Relaxed surfaces of WTa35N18 (Cm)

Miller indices refer to the conventional cell with roughly a = 15.9 Å, b = 9.2 Å, c = 9.9 Å, beta = 90.1°. A slab's termination, or an adsorbate's site, needn't be the most stable one. Unless it was free, the lattice is the bulk crystal's, which may come from another functional.

A (20-1) slab (36 N, 70 Ta and 2 W atoms), relaxed in r2SCAN with the first 40 atoms held:
108
Lattice="9.155 0 0 -4.5775 12.6444 0 0 0 26.8529" pbc="T T F"
N 0 3.31 11.141
Ta 0 8.411 11.569
Ta 3.06 8.39 11.58
Ta 6.095 8.39 11.58
N -1.527 6.882 11.681
N 1.527 6.882 11.681
Ta 0 5.359 11.757
Ta 3.065 5.364 11.765
Ta 6.09 5.364 11.765
N 0 10.463 12.184
Ta 1.525 2.922 12.605
Ta 4.578 2.919 12.612
Ta 7.63 2.922 12.605
N 3.052 1.395 12.712
N 6.103 1.395 12.712
Ta -3.052 12.513 12.807
Ta 0 12.511 12.803
Ta 3.052 12.513 12.807
N 4.578 4.985 13.221
Ta -1.524 10.06 13.631
Ta 1.524 10.06 13.631
Ta 4.578 10.06 13.633
N -3.058 8.523 13.725
N 3.058 8.523 13.725
Ta -1.546 6.993 13.839
Ta 1.546 6.993 13.839
W 4.578 7 13.771
N 4.578 12.108 14.253
Ta 0 4.564 14.68
Ta 3.057 4.589 14.673
Ta 6.098 4.589 14.673
N 1.53 3.046 14.76
N 7.625 3.046 14.76
Ta 0 1.516 14.869
Ta 3.051 1.523 14.867
Ta 6.104 1.523 14.867
N 0 6.612 15.276
Ta -3.057 11.702 15.699
Ta 0 11.711 15.691
Ta 3.057 11.702 15.699
N 1.514 3.522 7.398
N 7.641 3.522 7.398
Ta 3.111 4.934 7.612
Ta 6.044 4.934 7.612
Ta 0 5.034 7.655
Ta 2.896 2.026 7.838
Ta 6.259 2.026 7.838
W 0 2.041 7.948
N 0 7.053 8.123
N -1.515 10.674 8.381
N 1.515 10.674 8.381
Ta -3.031 12.266 8.526
Ta 3.031 12.266 8.526
Ta 0 12.152 8.556
Ta 0 9.101 8.72
Ta -2.946 9.252 8.848
Ta 2.946 9.252 8.848
N 4.578 1.589 9.05
Ta 4.578 6.744 9.495
Ta -1.561 6.777 9.488
Ta 1.561 6.777 9.488
Ta 1.512 3.745 9.719
Ta 4.578 3.651 9.703
Ta 7.643 3.745 9.719
N 3.074 5.208 9.66
N 6.081 5.208 9.66
N 4.578 8.793 10.107
Ta 3.062 1.239 10.565
Ta 6.093 1.239 10.565
Ta 0 1.278 10.558
N -3.078 12.394 10.633
N 3.078 12.394 10.633
Ta 4.578 10.843 10.717
Ta -1.498 10.891 10.72
Ta 1.498 10.891 10.72
N -1.504 10.179 15.814
N 1.504 10.179 15.814
Ta -3.061 8.694 15.856
Ta 0 8.652 15.923
Ta 3.061 8.694 15.856
N 4.578 1.119 16.31
Ta -1.493 6.165 16.73
Ta 1.493 6.165 16.73
Ta 4.578 6.267 16.727
N 3.073 4.706 16.765
N 6.082 4.706 16.765
Ta 1.557 3.142 16.949
Ta 7.598 3.142 16.949
Ta 4.578 3.167 16.922
N 4.578 8.338 17.314
Ta 2.945 0.698 17.57
Ta 6.21 0.698 17.57
Ta 0 0.816 17.704
Ta 4.578 10.414 17.841
Ta -1.525 10.343 17.993
Ta 1.525 10.343 17.993
N -3.067 11.899 18.024
N 3.067 11.899 18.024
N 0 2.858 18.32
Ta 2.94 7.865 18.555
Ta 6.215 7.865 18.555
Ta 0 7.927 18.729
Ta 0 4.87 18.789
Ta 3.111 4.943 18.803
Ta 6.045 4.943 18.803
N -1.527 6.372 19.062
N 1.527 6.372 19.062
N 0 9.895 19.204

A (20-1) slab (36 N, 70 Ta and 2 W atoms), relaxed in r2SCAN with the first 40 atoms held:
108
Lattice="9.155 0 0 -4.5775 12.6444 0 0 0 26.8363" pbc="T T F"
W 0 2.037 11.095
Ta 3.031 2.03 11.162
Ta 6.124 2.03 11.162
N 0 7.145 11.576
Ta 0 12.246 12.004
Ta -3.057 12.271 11.997
Ta 3.057 12.271 11.997
N -1.53 10.728 12.083
N 1.53 10.728 12.083
Ta -3.051 9.205 12.19
Ta 0 9.198 12.192
Ta 3.051 9.205 12.19
N 4.578 1.65 12.599
Ta -1.521 6.739 13.023
Ta 1.521 6.739 13.023
Ta 4.578 6.748 13.014
N 3.051 5.214 13.114
N 6.105 5.214 13.114
Ta 1.519 3.69 13.195
Ta 4.578 3.692 13.205
Ta 7.636 3.69 13.195
N 4.578 8.796 13.631
Ta 0 1.252 14.058
Ta 3.059 1.257 14.063
Ta 6.096 1.257 14.063
Ta -1.524 10.868 14.242
Ta 1.524 10.868 14.242
N -3.056 12.378 14.154
N 3.056 12.378 14.154
Ta 4.578 10.847 14.259
N 0 3.31 14.646
Ta 0 8.411 15.074
Ta 3.06 8.39 15.084
Ta 6.095 8.39 15.084
N -1.527 6.882 15.186
N 1.527 6.882 15.186
Ta 0 5.359 15.262
Ta 3.065 5.364 15.27
Ta 6.09 5.364 15.27
N 0 10.463 15.689
N 0 3.872 7.633
N -1.521 7.391 7.797
N 1.521 7.391 7.797
Ta 0 5.836 8.123
Ta -3.1 8.809 8.055
Ta 3.1 8.809 8.055
Ta 0 8.894 8.073
Ta 2.937 5.893 8.293
Ta 6.218 5.893 8.293
N 0 10.911 8.531
N 3.064 1.852 8.833
N 6.091 1.852 8.833
Ta 1.521 3.407 8.844
Ta 7.634 3.407 8.844
Ta 4.578 3.336 9.01
Ta 4.578 0.302 9.152
Ta 1.613 0.419 9.272
Ta 7.542 0.419 9.272
N 4.578 5.423 9.516
Ta -1.559 10.628 9.905
Ta 1.559 10.628 9.905
Ta 4.578 10.598 9.927
Ta 4.578 7.495 10.14
Ta -1.496 7.599 10.134
Ta 1.496 7.599 10.134
N -3.078 9.059 10.095
N 3.078 9.059 10.095
N 0 0.013 10.555
Ta 0 5.102 10.907
N 1.491 3.556 11.015
N 7.664 3.556 11.015
Ta 3.055 5.048 10.971
Ta 6.1 5.048 10.971
Ta 1.496 2.879 16.127
Ta 4.578 2.927 16.138
Ta 7.659 2.879 16.127
N 3.078 1.38 16.237
N 6.077 1.38 16.237
Ta -3.055 12.53 16.299
Ta 0 12.494 16.295
Ta 3.055 12.53 16.299
N 4.578 4.99 16.735
Ta -1.508 10.02 17.128
Ta 1.508 10.02 17.128
Ta 4.578 10.11 17.146
N 3.09 8.533 17.183
N 6.065 8.533 17.183
W 4.578 7.003 17.28
Ta -1.58 6.974 17.367
Ta 1.58 6.974 17.367
N 4.578 12.18 17.786
Ta 2.958 4.524 18.008
Ta 6.197 4.524 18.008
Ta 0 4.662 18.126
Ta 3.029 1.516 18.347
Ta 6.126 1.516 18.347
Ta 0 1.616 18.29
N 1.517 3.101 18.472
N 7.638 3.101 18.472
N 0 6.694 18.721
Ta -2.936 11.726 19.026
Ta 0 11.715 19.014
Ta 2.936 11.726 19.026
Ta 0 8.707 19.184
Ta -3.117 8.804 19.217
Ta 3.117 8.804 19.217
N -1.532 10.218 19.465
N 1.532 10.218 19.465

A (110) slab (36 N, 70 Ta and 2 W atoms), relaxed in r2SCAN with the first 54 atoms held:
108
Lattice="9.1537 0 0 -0.0097 9.8601 0 0 0 30.7713" pbc="T T F"
Ta 3.038 3.712 11.863
Ta 6.085 3.696 11.871
Ta 9.144 3.713 11.863
Ta 0 8.633 11.865
Ta 3.047 8.643 11.871
Ta 6.105 8.655 11.881
N 1.51 2.452 12.744
N 7.607 2.455 12.746
N 4.565 4.922 12.746
N 4.589 0.012 12.757
N 1.526 7.391 12.754
N 7.62 7.388 12.754
Ta 3.054 1.219 13.618
W 6.052 1.238 13.602
Ta 9.127 1.212 13.624
Ta -0.001 6.141 13.635
Ta 3.05 6.142 13.634
Ta 6.101 6.128 13.633
Ta 1.51 3.698 14.511
Ta 4.567 3.694 14.498
Ta 7.618 3.711 14.508
Ta 1.518 8.648 14.513
Ta 7.618 8.631 14.511
Ta 4.584 8.653 14.514
N 9.14 0.007 15.385
N 3.051 2.454 15.393
N 6.087 2.454 15.378
N 9.147 4.919 15.391
N 3.043 7.396 15.387
N 6.099 7.386 15.39
Ta 1.513 1.218 16.267
Ta 4.578 1.189 16.252
Ta 7.608 1.211 16.254
Ta 1.522 6.134 16.275
Ta 7.628 6.14 16.276
Ta 4.574 6.152 16.277
Ta 9.143 3.696 17.145
Ta 3.041 3.716 17.151
Ta 6.09 3.71 17.152
Ta -0.007 8.647 17.154
Ta 3.047 8.628 17.157
Ta 6.094 8.63 17.163
N 7.613 2.449 18.027
N 1.524 2.452 18.037
N 4.569 4.931 18.034
N 1.512 7.394 18.037
N 7.627 7.388 18.039
N 4.56 9.852 18.031
Ta 3.032 1.188 18.929
Ta 6.085 1.205 18.907
Ta 9.143 1.216 18.926
Ta -0.002 6.139 18.919
Ta 6.097 6.139 18.917
Ta 3.049 6.151 18.917
N 4.585 0.218 7.583
N 1.523 2.263 7.567
N 1.549 7.196 7.612
Ta 3.032 1.237 8.339
Ta 6.127 1.169 8.42
Ta 9.151 1.369 8.429
Ta 3.002 6.159 8.415
Ta 6.134 6.05 8.496
Ta 0.001 6.288 8.451
Ta 1.536 3.711 9.12
Ta 4.608 8.717 9.108
Ta 7.621 3.681 9.25
Ta 1.543 8.663 9.176
Ta 4.588 3.817 9.276
Ta 7.597 8.626 9.296
N 3.053 2.48 10.068
N 6.088 2.469 10.104
N 0 4.899 10.073
N 3.065 7.423 10.085
N 6.076 7.401 10.118
N -0.01 9.842 10.086
Ta 1.511 1.216 10.972
Ta 4.578 1.232 10.998
Ta 7.608 1.181 11.016
Ta 1.521 6.134 10.989
Ta 7.603 6.117 11.016
Ta 4.574 6.19 11.037
Ta 1.529 3.72 19.772
Ta 4.561 3.694 19.795
Ta 7.625 3.7 19.804
Ta 4.566 8.587 19.76
Ta 7.619 8.646 19.798
Ta 1.529 8.664 19.776
N 0.003 0.036 20.71
N 3.045 2.442 20.677
N 6.091 2.43 20.709
N 9.145 4.928 20.706
N 3.06 7.385 20.692
N 6.077 7.363 20.709
Ta 4.548 1.122 21.512
W 1.518 1.248 21.476
Ta 1.545 6.145 21.491
Ta 7.593 6.113 21.605
Ta 7.611 1.204 21.655
Ta 4.535 6.067 21.687
Ta 0.025 3.492 22.322
Ta 9.126 8.506 22.331
Ta 2.976 8.785 22.269
Ta 3.033 3.733 22.374
Ta 6.126 3.687 22.44
Ta 6.13 8.63 22.379
N 7.633 2.646 23.203
N 4.558 4.687 23.206
N 7.588 7.599 23.176

A (111) slab (36 N, 70 Ta and 2 W atoms), relaxed in r2SCAN with the first 40 atoms held:
108
Lattice="9.1537 0 0 4.5684 12.6556 0 0 0 26.8302" pbc="T T F"
Ta 1.514 0.137 11.147
Ta 4.567 0.131 11.133
Ta 7.62 0.142 11.15
N 9.157 7.694 11.582
Ta 3.052 2.58 11.987
Ta 6.1 2.576 11.982
Ta 9.152 2.589 11.995
N 1.523 4.106 12.076
N 7.621 4.116 12.08
Ta 3.043 5.627 12.171
Ta 6.096 5.639 12.184
Ta 9.163 5.642 12.188
N 9.147 0.536 12.599
Ta 4.541 8.086 13.009
Ta 7.623 8.094 13.009
W 10.621 8.12 13.009
N 6.079 9.604 13.1
N 12.175 9.605 13.104
Ta 4.559 11.139 13.203
Ta 7.606 11.137 13.203
Ta 10.653 11.12 13.198
N 4.555 6.043 13.627
Ta 1.521 0.925 14.044
Ta 4.577 0.923 14.046
Ta 7.627 0.934 14.052
N 3.052 2.448 14.143
N 6.091 2.454 14.145
Ta 1.519 3.965 14.238
Ta 4.571 3.984 14.241
Ta 7.625 3.967 14.232
N 9.134 11.527 14.648
Ta 9.147 6.422 15.043
Ta 3.022 6.437 15.059
Ta 6.082 6.434 15.073
N 7.62 7.945 15.166
N 10.655 7.955 15.154
Ta 9.136 9.473 15.246
Ta 6.079 9.468 15.257
Ta 12.186 9.48 15.263
N 9.138 4.373 15.68
N 9.143 10.961 7.639
N 7.623 7.444 7.798
N 10.669 7.447 7.803
Ta 3.095 6.021 8.046
Ta 6.048 6.014 8.047
Ta 9.151 5.941 8.072
Ta 9.146 9.002 8.129
Ta 6.207 8.94 8.284
Ta 12.089 8.941 8.278
N 9.149 3.93 8.528
N 1.504 0.329 8.82
N 7.639 0.33 8.823
Ta 7.613 11.427 8.842
Ta 10.665 11.428 8.85
Ta 4.562 11.499 8.998
Ta 9.15 1.888 9.142
Ta 2.945 1.771 9.267
Ta 6.2 1.771 9.266
N 4.562 9.415 9.512
Ta 1.555 4.208 9.895
Ta 4.574 4.239 9.928
Ta 7.593 4.209 9.901
N 3.07 5.778 10.082
N 6.079 5.778 10.087
Ta 7.659 7.237 10.128
Ta 4.575 7.339 10.122
Ta 10.661 7.253 10.144
N 4.572 2.19 10.533
Ta 9.142 9.733 10.928
Ta 6.083 9.781 10.962
Ta 12.187 9.764 10.97
N 7.634 11.262 11.017
N 10.647 11.261 11.023
Ta 4.564 11.914 16.126
Ta 7.643 11.957 16.124
Ta 10.633 11.956 16.126
N 1.494 0.805 16.222
N 7.651 0.806 16.222
Ta 3.048 2.299 16.285
Ta 6.082 2.288 16.285
Ta 9.149 2.333 16.282
N 4.559 9.866 16.724
Ta 4.549 4.725 17.125
Ta 7.629 4.798 17.116
Ta 10.642 4.809 17.111
N 3.056 6.28 17.158
N 6.062 6.277 17.18
Ta 4.562 7.817 17.324
Ta 7.571 7.85 17.349
Ta 10.694 7.845 17.356
N 4.578 2.652 17.788
Ta 6.184 10.32 17.997
Ta 12.086 10.317 17.997
Ta 9.134 10.172 18.122
Ta 4.567 0.575 18.297
Ta 1.556 0.676 18.335
Ta 7.571 0.683 18.324
N 7.625 11.742 18.469
N 10.655 11.742 18.476
N 9.129 8.132 18.721
W 6.293 3.087 18.884
Ta 2.939 3.111 19.009
Ta 9.152 3.106 19.008
Ta 6.023 5.948 19.217
Ta 3.065 6.05 19.213
Ta 9.13 6.113 19.185
N 10.677 4.619 19.442
N 7.622 4.573 19.468

A (100) slab (36 N, 70 Ta and 2 W atoms), relaxed in r2SCAN with the first 48 atoms held:
108
Lattice="9.155 0 0 0 9.8601 0 0 0 29.8963" pbc="T T F"
Ta 1.513 1.207 11.87
Ta 4.578 1.207 11.86
Ta 7.642 1.207 11.87
Ta 1.526 6.13 11.878
Ta 4.578 6.123 11.876
Ta 7.629 6.13 11.878
N 0 4.908 12.745
N 3.047 7.383 12.75
N 6.108 7.383 12.75
N 3.051 2.442 12.756
N 6.104 2.442 12.756
N 0 9.859 12.767
Ta 1.517 3.681 13.622
Ta 4.578 3.704 13.627
Ta 7.638 3.681 13.622
Ta 1.52 8.64 13.649
Ta 4.578 8.616 13.639
Ta 7.635 8.64 13.649
W 0 1.223 14.458
Ta 3.031 1.176 14.506
Ta 6.124 1.176 14.506
Ta 0 6.113 14.519
Ta 3.053 6.139 14.519
Ta 6.102 6.139 14.519
N 1.52 2.439 15.377
N 7.635 2.439 15.377
N 4.578 4.917 15.393
N 1.522 7.371 15.397
N 7.633 7.371 15.397
N 4.578 9.838 15.387
Ta 0 3.694 16.268
Ta 3.054 3.695 16.268
Ta 6.101 3.695 16.268
Ta 0 8.614 16.275
Ta 3.059 8.615 16.281
Ta 6.096 8.615 16.281
Ta 1.519 1.194 17.131
Ta 4.578 1.19 17.139
Ta 7.636 1.194 17.131
Ta 1.525 6.123 17.164
Ta 4.578 6.124 17.158
Ta 7.63 6.123 17.164
N 3.051 2.433 18.023
N 6.105 2.433 18.023
N 0 4.901 18.035
N 3.052 7.372 18.046
N 6.103 7.372 18.046
N 0 9.849 18.023
N 3.007 2.646 7.609
N 6.148 2.646 7.609
N 0 4.771 7.633
N 3.006 7.575 7.614
N 6.149 7.575 7.614
N 0 9.692 7.636
Ta 4.578 3.569 8.294
Ta 4.578 8.495 8.303
Ta 1.533 3.701 8.404
Ta 7.622 3.701 8.404
Ta 1.535 8.625 8.411
Ta 7.62 8.625 8.411
Ta 0 1.154 9.124
Ta 0 6.087 9.133
Ta 3.041 1.22 9.192
Ta 6.114 1.22 9.192
Ta 3.041 6.148 9.204
Ta 6.114 6.148 9.204
N 4.578 0.009 10.058
N 1.516 2.43 10.11
N 7.639 2.43 10.11
N 4.578 4.929 10.061
N 1.516 7.363 10.122
N 7.639 7.363 10.122
Ta 0 3.68 11.009
Ta 3.071 3.703 10.995
Ta 6.084 3.703 10.995
Ta 0 8.611 11.022
Ta 3.068 8.645 11.002
Ta 6.087 8.645 11.002
Ta 1.515 3.668 18.92
Ta 4.578 3.696 18.932
Ta 7.64 3.668 18.92
Ta 1.51 8.607 18.924
Ta 4.578 8.623 18.938
Ta 7.645 8.607 18.924
Ta 0 1.223 19.775
Ta 3.04 1.171 19.779
Ta 6.115 1.171 19.779
Ta 3.034 6.105 19.789
Ta 6.121 6.105 19.789
Ta 0 6.156 19.777
N 1.514 2.45 20.729
N 7.641 2.45 20.729
N 4.578 4.897 20.729
N 1.508 7.391 20.728
N 7.647 7.391 20.728
N 4.578 9.797 20.716
Ta 0 8.764 21.55
Ta 3.04 3.694 21.558
Ta 6.115 3.694 21.558
Ta 0 3.817 21.553
Ta 3.034 8.631 21.568
Ta 6.121 8.631 21.568
W 4.578 1.409 22.137
Ta 1.58 1.15 22.349
Ta 7.575 1.15 22.349
Ta 1.565 6.065 22.34
Ta 7.59 6.065 22.34
Ta 4.578 6.31 22.284

A (11-1) slab (36 N, 70 Ta and 2 W atoms), relaxed in r2SCAN with the first 41 atoms held:
108
Lattice="9.1537 0 0 4.5659 12.6486 0 0 0 26.8306" pbc="T T F"
Ta 1.528 1.812 11.15
Ta 4.581 1.819 11.132
Ta 7.635 1.806 11.146
N 7.607 6.88 11.578
N 10.664 6.877 11.578
Ta 4.574 11.975 12.012
Ta 7.628 11.964 12.02
Ta 10.676 11.959 12.022
N 9.147 10.459 12.095
Ta 4.567 8.944 12.167
Ta 7.618 8.963 12.164
Ta 10.664 8.955 12.175
N 3.061 1.394 12.611
N 6.1 1.397 12.606
Ta 3.054 6.464 13.033
W 6.052 6.469 13.008
Ta 9.127 6.462 13.042
N 4.589 4.984 13.118
Ta 3.057 3.471 13.199
Ta 6.115 3.487 13.199
Ta 9.163 3.459 13.2
N 6.087 8.529 13.63
N 12.205 8.539 13.642
Ta 1.531 0.97 14.077
Ta 4.586 0.971 14.079
Ta 7.637 0.979 14.07
N 4.569 12.124 14.147
Ta 6.09 10.62 14.225
Ta 9.143 10.605 14.228
Ta 12.195 10.624 14.221
N 1.535 3.049 14.671
N 7.63 3.046 14.674
Ta 4.578 8.091 15.104
Ta 7.608 8.11 15.092
Ta 10.667 8.124 15.098
N 9.14 6.627 15.169
Ta 4.594 5.136 15.252
Ta 7.628 5.116 15.263
Ta 10.681 5.131 15.254
N 7.613 10.186 15.697
N 10.678 10.195 15.703
N 1.569 3.642 7.655
N 7.578 3.648 7.661
N 9.148 7.101 7.808
Ta 4.575 8.405 8.003
Ta 7.617 5.577 8.137
Ta 10.683 5.575 8.132
Ta 4.576 5.781 8.134
Ta 7.591 8.682 8.111
Ta 10.693 8.683 8.11
N 7.59 10.657 8.526
N 10.701 10.658 8.526
N 4.579 1.525 8.83
Ta 9.154 3.124 8.821
Ta 3.037 3.091 8.916
Ta 6.111 3.098 8.92
Ta 9.16 0.3 9.189
Ta 7.644 12.638 9.167
Ta 10.646 12.64 9.167
N 3.064 5.171 9.523
N 6.084 5.179 9.532
Ta 6.049 10.311 9.935
Ta 12.242 10.312 9.935
Ta 9.147 10.353 9.97
Ta 3.023 7.3 10.14
Ta 9.144 7.283 10.096
N 4.564 8.768 10.058
Ta 6.099 7.298 10.154
N 6.099 12.372 10.555
N 12.197 12.371 10.554
N 9.149 3.311 11.034
Ta 4.57 4.813 10.988
Ta 7.606 4.797 11.019
Ta 10.675 4.795 10.992
N 4.575 1.106 16.242
Ta 3.045 2.61 16.155
Ta 6.122 2.598 16.163
Ta 9.164 2.669 16.168
Ta 4.558 12.285 16.281
Ta 7.601 12.28 16.273
Ta 10.669 12.264 16.267
N 3.062 4.722 16.725
N 6.096 4.713 16.743
Ta 6.089 9.805 17.128
Ta 12.192 9.789 17.144
N 4.572 8.332 17.212
Ta 9.133 9.808 17.171
Ta 9.154 6.744 17.313
Ta 3.1 6.776 17.352
Ta 6.054 6.776 17.363
N 6.066 11.912 17.777
N 12.199 11.915 17.768
Ta 4.573 4.06 18.107
Ta 7.67 4.439 18.122
Ta 10.657 4.445 18.123
Ta 1.528 1.339 18.27
Ta 7.64 1.342 18.28
Ta 4.611 1.171 18.363
N 9.163 2.916 18.459
N 10.722 6.465 18.745
N 7.598 6.439 18.759
W 10.551 11.478 18.958
Ta 7.653 11.449 19.087
Ta 7.604 8.413 19.191
Ta 10.722 8.449 19.189
Ta 4.54 11.429 19.151
Ta 4.618 8.747 19.28
N 9.16 9.968 19.463

A (010) slab (54 N, 105 Ta and 3 W atoms), relaxed in r2SCAN with the first 54 atoms held:
162
Lattice="9.8601 0 0 0.0181 15.854 0 0 0 27.1197" pbc="T T F"
Ta 1.225 0.882 12.028
Ta 6.148 0.873 12.041
N 7.399 2.632 12.04
N 2.46 2.655 12.042
Ta 3.722 4.411 12.038
Ta 8.642 4.397 12.033
Ta 6.166 6.159 12.039
N 2.469 7.923 12.041
N 7.411 7.929 12.045
Ta 3.714 9.697 12.036
Ta 8.665 9.686 12.039
Ta 6.159 11.442 12.04
Ta 1.23 11.474 12.033
N 2.475 13.228 12.035
N 7.407 13.208 12.036
Ta 3.717 14.983 12.032
Ta 8.676 14.956 12.035
Ta 1.203 6.172 12.061
Ta 1.212 14.099 13.546
N 7.402 0.002 13.562
Ta 3.705 1.77 13.571
Ta 8.656 1.759 13.567
Ta 1.221 3.547 13.573
Ta 6.15 3.515 13.567
N 2.466 5.301 13.572
N 7.398 5.281 13.571
Ta 8.667 7.029 13.572
Ta 3.708 7.056 13.575
Ta 1.234 8.809 13.579
Ta 6.157 8.8 13.566
N 2.469 10.582 13.565
N 7.408 10.559 13.566
Ta 3.731 12.338 13.568
Ta 8.651 12.324 13.574
Ta 6.175 14.086 13.568
N 2.478 15.85 13.566
Ta 1.225 0.891 15.092
Ta 6.141 0.876 15.092
N 4.928 2.643 15.092
N 0.016 2.656 15.092
Ta 3.722 4.41 15.092
Ta 8.641 4.404 15.092
W 1.251 6.22 15.092
Ta 6.14 6.159 15.092
N 0.026 7.912 15.092
N 4.935 7.933 15.092
Ta 3.727 9.698 15.092
Ta 8.658 9.682 15.092
Ta 6.16 11.447 15.092
Ta 1.226 11.466 15.092
N 0.014 13.218 15.092
N 4.953 13.213 15.092
Ta 3.74 14.978 15.092
Ta 8.652 14.966 15.092
N 7.4 5.282 7.449
N 2.47 5.287 7.454
N 2.464 10.584 7.461
N 7.402 10.563 7.454
N 2.474 15.842 7.467
N 7.416 15.845 7.456
Ta 3.749 1.599 7.642
Ta 8.682 1.589 7.644
Ta 1.185 3.687 7.637
Ta 6.114 3.681 7.64
Ta 3.751 6.89 7.641
Ta 8.685 6.885 7.637
Ta 1.189 8.974 7.642
Ta 6.119 8.965 7.644
Ta 3.763 12.175 7.647
Ta 8.684 12.167 7.633
Ta 6.126 14.25 7.642
Ta 1.181 14.252 7.671
Ta 6.111 0.904 8.945
N 2.466 2.647 8.918
N 7.398 2.637 8.917
Ta 3.752 4.381 8.947
Ta 8.681 4.375 8.943
Ta 1.187 6.193 8.948
Ta 6.121 6.19 8.945
N 2.468 7.93 8.922
N 7.406 7.929 8.92
Ta 3.751 9.668 8.95
Ta 8.692 9.667 8.949
Ta 6.121 11.474 8.946
N 2.476 13.224 8.928
N 7.401 13.209 8.919
Ta 1.184 0.913 8.956
Ta 1.194 11.495 8.955
Ta 8.696 14.936 8.961
Ta 3.759 14.953 8.951
N 4.928 0.005 10.507
Ta 3.709 1.776 10.507
Ta 8.638 1.765 10.506
Ta 1.226 3.524 10.508
Ta 6.159 3.513 10.508
N 4.94 5.285 10.507
N 9.864 5.288 10.508
Ta 8.637 7.049 10.505
Ta 3.717 7.057 10.51
Ta 1.236 8.808 10.512
Ta 6.161 8.796 10.51
N 0.018 10.583 10.508
N 4.938 10.571 10.507
Ta 3.722 12.341 10.511
Ta 8.646 12.345 10.503
W 1.26 14.117 10.504
Ta 6.162 14.082 10.511
N 0.037 15.835 10.503
N 2.462 -0.001 16.603
N 7.391 0.006 16.597
Ta 3.688 1.759 16.608
Ta 8.63 1.756 16.607
Ta 6.169 3.526 16.609
Ta 1.242 3.556 16.601
N 2.468 5.301 16.592
N 7.397 5.282 16.6
Ta 3.692 7.042 16.6
Ta 8.642 7.024 16.604
Ta 1.253 8.811 16.595
Ta 6.178 8.813 16.606
N 2.467 10.574 16.603
N 7.407 10.566 16.608
Ta 3.711 12.322 16.602
Ta 8.634 12.319 16.617
Ta 1.258 14.1 16.603
Ta 6.186 14.098 16.603
Ta 1.224 0.904 18.189
Ta 6.158 0.902 18.189
N 2.458 2.643 18.168
N 7.398 2.631 18.183
Ta 3.707 4.373 18.184
Ta 8.625 4.367 18.193
Ta 1.217 6.183 18.161
Ta 6.172 6.188 18.184
N 2.465 7.917 18.174
N 7.404 7.927 18.171
Ta 3.707 9.658 18.177
Ta 8.645 9.659 18.184
Ta 1.243 11.477 18.19
Ta 6.16 11.474 18.184
N 2.503 13.211 18.169
N 7.409 13.2 18.189
Ta 3.721 14.948 18.172
Ta 8.633 14.944 18.175
W 0.999 14.109 19.371
Ta 3.851 1.692 19.507
Ta 8.791 1.67 19.513
Ta 1.062 3.573 19.495
Ta 5.993 3.577 19.502
Ta 3.867 6.98 19.501
Ta 8.795 6.98 19.507
Ta 1.066 8.859 19.499
Ta 5.994 8.865 19.5
Ta 3.836 12.253 19.517
Ta 8.824 12.283 19.533
Ta 5.989 14.139 19.497
N 4.934 5.283 19.658
N 9.865 5.281 19.66
N 4.928 10.569 19.663
N 9.867 10.572 19.667
N 0.025 15.817 19.665
N 4.93 15.849 19.667
